Relaxed structures: amorphous La73Hf27 oxide

A learned potential made each cell by melting and quenching, and DFT then relaxed it at 0 K.

A cell of the glass, with its volume free (Hf10La28O62), relaxed in r2SCAN+rVV10:
100
Lattice="11.5579 0 0 0 11.5579 0 0 0 11.5579" pbc="T T T"
O 11.312 4.327 0.111
O 2.839 6.455 0.13
O 9.695 1.692 0.304
Hf 3.882 8.238 0.409
O 6.757 4.292 0.466
O 4.896 10.011 0.748
O 4.789 1.437 0.844
O 7.618 0.093 0.877
La 0.444 2.047 0.916
O 11.546 8.27 0.871
O 2.511 3.364 1.003
La 4.507 4.957 1.34
O 5.519 7.181 1.325
La 9.357 7.878 1.4
La 8.981 4.391 1.618
La 1.023 6.212 1.65
O 2.204 0.466 1.746
O 2.631 8.481 2.041
La 0.846 10.024 2.214
O 9.982 10.792 2.15
Hf 9.092 1.146 2.267
Hf 3.489 1.954 2.287
La 5.951 11.034 2.501
O 7.602 2.413 2.58
O 10.521 5.872 2.577
O 7.728 9.128 2.631
O 10.48 2.583 2.678
O 7.96 6.233 2.831
Hf 6.472 7.526 3.102
O 4.43 3.536 3.191
O 2.627 5.799 3.158
O 10.305 8.494 3.649
O 4.561 0.894 3.696
O 5.23 9.059 3.898
O 1.853 2.191 3.961
Hf 9.141 10.08 4.013
O 5.293 6.278 4.135
O 9.436 0.649 4.286
La 3.187 7.803 4.382
La 6.328 2.986 4.507
La 9.727 6.411 4.741
O 1.633 9.865 4.652
O 7.303 10.661 4.753
La 2.826 4.271 4.912
La 2.887 0.26 5.117
La 11.064 2.544 5.065
O 7.406 7.708 5.301
O 11.426 4.728 5.429
O 7.806 4.857 5.837
Hf 6.124 9.402 5.812
O 5.021 4.41 5.977
Hf 6.127 6.134 6.029
O 2.497 6.296 5.96
O 9.702 10.066 5.988
O 6.637 1.468 6.058
O 4.523 10.511 6.38
O 3.437 1.962 6.605
O 10.693 7.58 6.639
O 5.026 7.785 6.593
La 8.455 0.35 6.732
La 0.383 9.873 6.767
O 0.334 1.327 6.995
O 9.246 2.689 7.089
La 0.717 5.993 7.359
O 7.102 9.904 7.553
La 5.227 0.827 7.79
Hf 8.046 4.17 7.859
O 2.216 3.954 8.039
O 6.426 5.647 8.048
O 1.647 8.344 8.018
La 8.973 8.397 7.989
Hf 2.032 1.752 8.117
O 2.351 11.291 8.12
La 4.551 4.079 8.284
La 3.82 9.046 8.351
O 6.587 2.918 8.595
O 8.995 5.977 8.551
O 11.254 4.121 8.803
O 10.602 9.901 8.802
La 10.401 2.079 9.095
O 3.769 1.951 9.345
O 8.298 0.534 9.465
O 4.904 10.928 9.507
O 8.78 3.685 9.834
O 0.269 6.471 9.866
O 1.132 1.989 10.02
Hf 10.208 5.282 10.097
O 5.263 8.071 10.239
La 0.65 8.753 10.183
La 1.902 4.403 10.36
O 4.574 4.903 10.406
La 6.672 6.145 10.451
O 8.571 8.767 10.615
O 2.804 9.327 10.628
La 6.595 10.016 10.622
La 3.153 0.17 10.922
La 6.998 2.204 11.02
La 9.714 10.93 11.011
O 8.938 6.053 11.505
O 0.398 11.059 11.485

A cell of the glass, with its volume free (Hf10La28O62), relaxed in r2SCAN+rVV10:
100
Lattice="11.7227 0 0 0 11.7227 0 0 0 11.7227" pbc="T T T"
O 9.248 4.023 0.116
O 6.547 5.345 0.085
Hf 10.37 5.7 0.313
O 0.134 4.312 0.698
La 2.738 11.628 0.818
O 9.436 1.029 0.933
O 0.802 1.473 1.005
Hf 10.739 2.581 1.139
O 0.007 7.076 1.129
O 6.898 2.692 1.269
O 3.908 8.85 1.444
Hf 7.75 4.529 1.539
La 2.021 5.51 1.515
O 0.824 9.971 1.462
O 8.971 6.337 1.565
La 5.856 7.463 1.752
O 7.364 9.194 1.756
O 3.395 3.7 2.033
La 9.767 8.576 2.217
O 9.354 3.578 2.547
La 5.082 2.376 2.736
O 3.439 0.652 2.932
La 8.535 1.217 3.037
O 6.616 5.225 3.024
La 2.151 8.694 3.074
O 11.079 1.827 3.292
La 1.759 2.425 3.407
O 0.826 4.637 3.558
O 9.333 10.777 3.579
O 11.555 8.768 3.823
O 2.742 6.651 3.926
La 11.629 11.18 4.083
O 6.456 0.517 4.234
O 5.711 7.853 4.178
O 8.631 7.848 4.339
La 7.154 9.793 4.313
La 10.447 3.958 4.539
O 4.895 2.762 4.881
O 8.357 2.533 4.993
O 1.547 0.853 5.084
La 7.139 6.076 5.127
O 2.739 9.55 5.097
Hf 1.748 5.485 5.25
La 3.765 11.635 5.43
O 2.132 3.572 5.704
Hf 6.498 1.857 5.791
La 10.369 8.313 5.806
O 9.068 5.146 6.027
O 0.05 6.111 6.003
La 4.191 7.965 6.037
O 5.558 9.9 6.211
O 11.295 10.606 6.263
O 6.588 3.909 6.542
O 8.377 9.921 6.587
O 3.08 5.987 6.769
O 10.548 2.916 6.893
O 5.072 1.25 7.006
Hf 8.52 3.426 7.075
La 1.161 1.85 7.203
La 4.247 3.816 7.17
O 6.331 7.374 7.287
O 7.885 1.548 7.432
O 2.723 11.568 7.529
Hf 6.855 9.313 7.693
La 9.665 11.689 7.673
O 9.847 7.436 7.818
La 10.722 5.339 8.156
La 1.314 10.028 8.311
O 2.963 2.579 8.573
O 8.492 4.239 8.88
O 0.919 4.584 8.936
O 0.322 0.58 8.962
O 3.397 8.502 8.961
O 10.704 10.048 8.952
O 6.19 10.622 8.975
La 4.444 0.595 9.189
O 4.855 5.166 9.231
La 2.56 6.21 9.333
O 7.926 8.611 9.469
La 6.881 6.25 9.578
Hf 9.97 8.327 9.597
O 0.35 7.817 9.707
O 8.796 0.034 10.043
O 6.004 2.177 9.995
O 9.758 6.373 10.31
La 8.246 2.29 10.466
La 1.373 2.844 10.51
O 1.867 10.099 10.717
O 10.802 2.237 10.804
Hf 3.869 8.904 10.939
O 5.665 8.033 11.034
La 10.937 11.599 11.002
La 7.068 10.204 11.059
O 3.374 1.657 11.237
La 4.785 3.668 11.18
O 2.707 4.719 11.158
O 4.66 10.734 11.219
O 2.429 7.462 11.547
O 10.329 9.12 11.54
Hf 0.719 8.582 11.594

A cell of the glass, with its volume free (Hf11La28O64), relaxed in r2SCAN+rVV10:
103
Lattice="11.8239 0 0 0 11.8239 0 0 0 11.8239" pbc="T T T"
O 1.712 0.151 0.14
O 7.226 0.423 0.137
O 0.627 3.329 0.059
La 11.625 7.617 0.191
Hf 2.268 4.435 0.581
O 10.655 0.367 0.948
O 8.559 2.9 0.867
O 1.877 9.267 0.995
O 4.021 5.427 1.197
La 5.897 10.157 1.217
La 3.744 1.155 1.313
La 8.313 5.252 1.29
O 1.331 6.122 1.263
O 10.604 9.276 1.278
La 10.79 2.576 1.598
O 5.656 2.883 1.611
O 5.149 7.975 1.603
Hf 7.227 1.649 1.734
O 8.16 10.229 1.817
La 0.549 11.02 2.134
O 2.809 3.264 2.187
O 8.102 7.344 2.337
La 2.929 7.602 2.321
O 5.757 0.341 2.497
O 9.993 4.436 2.827
O 2.544 0.188 2.864
Hf 4.659 4.307 2.86
Hf 9.302 8.875 2.851
O 6.6 4.875 3.305
O 11.656 1.335 3.438
O 8.257 1.59 3.465
O 10.618 7.316 3.686
La 6.301 7.483 3.729
O 4.864 9.53 3.709
O 4.175 6.094 3.883
O 10.641 10.127 3.856
Hf 11.058 5.393 4.179
La 1.99 1.916 4.26
O 1.999 7.964 4.382
O 7.912 9.242 4.378
O 0.848 4.215 4.461
La 9.896 0.302 4.578
O 4.107 3.395 4.58
La 6.269 11.526 4.752
La 7.72 3.572 4.915
La 0.014 8.682 5.357
La 3.441 9.731 5.424
O 1.17 10.829 5.376
O 9.82 4.545 5.524
La 2.523 5.715 5.5
O 4.206 0.198 5.702
O 6.786 1.743 5.932
O 0.082 6.263 6.035
O 7.565 7.091 5.987
O 8.332 11.085 6.248
Hf 7.821 9.115 6.448
O 5.81 9.543 6.422
O 10.516 1.256 6.62
O 1.685 1.942 6.559
La 4.569 2.287 6.654
La 11.596 3.256 6.841
O 3.474 7.62 6.882
O 6.752 4.316 7.069
La 9.663 6.298 7.166
O 9.8 8.677 7.203
La 5.634 6.572 7.302
O 3.532 4.64 7.422
La 0.817 11.698 7.393
O 0.751 9.189 7.618
La 8.683 0.589 8.084
O 9.676 4.28 8.411
O 7.163 8.651 8.408
Hf 7.609 4.197 8.833
O 7.832 6.223 8.805
La 2.163 7.448 8.837
O 6.444 0.047 8.866
O 3.937 2.296 8.896
Hf 11.016 9.067 8.904
O 0.234 2.747 9.001
La 5.293 10.008 9.01
O 10.488 11.023 9.007
O 11.413 6.908 9.084
O 4.487 6.329 9.244
O 2.301 11.321 9.253
O 7.882 2.315 9.409
Hf 3.85 4.313 9.409
O 5.834 4.092 9.872
La 11.338 4.693 10.136
Hf 7.891 7.788 10.121
La 1.829 1.682 10.173
O 2.183 5.261 10.319
O 3.556 8.718 10.263
O 0.74 9.102 10.335
La 5.864 1.66 10.375
O 9.627 8.674 10.466
O 6.505 9.015 10.91
Hf 2.396 10.258 11.034
O 3.439 3.1 11.258
O 7.225 6.389 11.379
La 5.023 6.897 11.441
O 4.331 11.235 11.411
La 9.288 10.871 11.715
O 10.201 5.726 11.797

A cell of the glass, with its volume free (Hf10La28O62), relaxed in r2SCAN+rVV10:
100
Lattice="11.6869 0 0 0 11.6869 0 0 0 11.6869" pbc="T T T"
Hf 6.976 3.038 0.018
O 2.6 6.221 0.112
O 7.433 9.755 0.146
La 1.661 3.447 0.207
Hf 9.418 8.768 0.25
O 3.521 10.647 0.267
O 10.949 7.439 0.361
Hf 10.11 3.101 0.487
O 8.511 4.321 0.836
O 8.107 7.178 0.786
O 2.627 1.439 0.986
O 9.408 1.287 1.169
O 4.227 7.941 1.55
La 7.386 0.131 1.796
O 1.093 10.683 1.829
O 6.856 2.57 2.03
O 11.421 3.266 1.993
Hf 3.344 6.19 2.055
La 6.398 8.245 2.107
Hf 3.062 11.422 2.054
O 2.483 4.286 2.184
O 9.724 9.236 2.185
La 4.453 2.832 2.293
La 0.428 8.376 2.288
O 4.942 0.47 2.38
La 9.165 6.036 2.605
La 11.27 0.94 2.835
O 4.927 5.314 2.937
O 1.984 6.816 3.281
O 6.905 10.196 3.407
O 1.938 0.747 3.698
O 10.993 6.854 3.701
O 3.448 10.206 3.712
La 0.695 4.635 3.78
O 7.724 7.411 3.875
O 9.3 0.41 3.97
La 7.776 2.75 4.277
O 9.389 4.398 4.257
La 8.968 9.566 4.34
O 0.213 9.567 4.355
O 5.386 2.472 4.454
La 5.108 0.091 4.765
O 11.605 2.36 4.752
Hf 1.903 10.592 4.918
O 2.576 3.597 5.171
La 4.713 4.616 5.286
Hf 1.7 1.838 5.617
O 6.994 4.377 5.823
O 0.68 5.601 5.903
La 0.208 7.812 5.933
O 0.501 0.023 6.033
O 3.078 0.318 6.011
O 4.922 6.896 6.081
O 7.4 1.145 6.214
La 7.219 6.76 6.204
La 10.039 0.935 6.309
O 9.434 7.78 6.325
La 10.035 4.988 6.536
O 2.135 9.278 6.469
O 5.584 10.365 6.537
O 8.809 10.491 6.647
O 1.154 2.606 7.381
O 9.516 2.94 7.361
La 4.251 8.526 7.417
La 2.182 4.762 7.538
Hf 6.964 11.341 7.5
O 4.702 4.289 7.835
La 7.045 3.286 7.97
O 7.051 8.33 7.968
O 11.189 8.936 8.017
Hf 9.21 8.968 7.979
O 8.315 5.502 8.057
La 1.022 10.787 8.159
O 11.468 5.376 8.432
O 10.777 0.492 8.619
O 6.169 1.071 8.656
O 2.997 6.907 8.813
La 11.32 2.93 9.098
O 8.018 10.488 9.068
O 2.402 0.306 9.574
O 5.115 9.915 9.553
O 2.12 4.195 9.773
O 8.891 8.115 9.918
La 4.504 5.181 10.014
Hf 6.809 8.892 9.975
O 6.754 4.407 10.156
La 0.715 6.676 10.188
La 9.104 0.395 10.41
La 4.527 0.558 10.366
O 8.875 2.782 10.412
La 8.702 5.697 10.367
O 1.446 9.095 10.359
O 5.709 7.324 10.492
La 3.576 8.519 11.026
O 11.075 4.564 11.09
O 11.543 1.816 11.212
O 10.391 10.405 11.272
La 0.951 11.268 11.295
O 6.823 1.068 11.379
O 4.91 3.242 11.651
